Relaxed surfaces of Mo7WN12 (Cm)

Miller indices refer to the conventional cell with roughly a = 5.0 Å, b = 8.6 Å, c = 9.5 Å, beta = 100.0°. A slab's termination, or an adsorbate's site, needn't be the most stable one. Unless it was free, the lattice is the bulk crystal's, which may come from another functional.

A (001) slab (7 Mo, 12 N and 1 W atoms), relaxed in RPBE with the first 11 atoms held:
20
Lattice="5.0024 0 0 2.501 4.3323 0 0 0 22.8099" pbc="T T F"
N 3.339 0.005 6.209
N 5.83 1.443 6.209
N 3.339 2.882 6.209
Mo 1.668 2.888 7.297
Mo 4.169 4.332 7.297
Mo 4.169 1.443 7.39
N 0.835 1.443 8.708
N 3.335 2.888 8.708
N 5.836 4.331 8.708
Mo 1.668 2.888 10.152
Mo 4.169 4.331 10.152
N 0 0 11.537
N 2.502 1.444 11.537
N 5.002 2.887 11.537
W 4.169 1.444 12.86
Mo 1.668 2.888 12.976
Mo 4.169 4.332 12.976
N 4.992 0.017 14.059
N 2.522 1.444 14.059
N 4.992 2.87 14.059

A (001) slab with H added as an adsorbate (1 H, 7 Mo, 12 N and 1 W atoms), relaxed in RPBE with the first 11 atoms held:
21
Lattice="5.0024 0 0 2.501 4.3323 0 0 0 22.8099" pbc="T T F"
N 3.339 0.005 6.209
N 5.83 1.443 6.209
N 3.339 2.882 6.209
Mo 1.668 2.888 7.297
Mo 4.169 4.332 7.297
Mo 4.169 1.443 7.39
N 0.835 1.443 8.708
N 3.335 2.888 8.708
N 5.836 4.331 8.708
Mo 1.668 2.888 10.152
Mo 4.169 4.331 10.152
N 2.505 1.434 11.538
N 5.009 2.88 11.538
N 2.511 4.316 11.601
W 4.168 1.445 12.869
Mo 1.662 2.847 12.932
Mo 4.207 4.317 12.932
N 2.53 1.427 14.066
N 5.003 2.855 14.066
N 2.502 4.33 14.127
H 4.991 0.019 15.148

A (001) slab with H added as an adsorbate (1 H, 7 Mo, 12 N and 1 W atoms), relaxed in RPBE with the first 11 atoms held:
21
Lattice="5.0024 0 0 2.501 4.3323 0 0 0 22.8099" pbc="T T F"
N 4.996 0.011 6.206
N 2.514 1.444 6.206
N 4.996 2.877 6.206
Mo 1.668 0 7.302
Mo 1.667 2.888 7.302
W 4.169 1.444 7.379
N 4.995 0.012 8.706
N 2.516 1.444 8.706
N 4.995 2.876 8.706
Mo 1.668 2.888 10.158
Mo 4.169 4.331 10.158
N 0.844 1.433 11.538
N 3.321 2.891 11.538
N 5.82 4.303 11.599
Mo 4.171 1.447 12.863
Mo 1.671 2.846 12.939
Mo 4.132 4.314 12.939
N 5.818 1.424 14.067
N 3.327 2.861 14.067
N 5.83 4.32 14.13
H 3.345 0.017 15.151
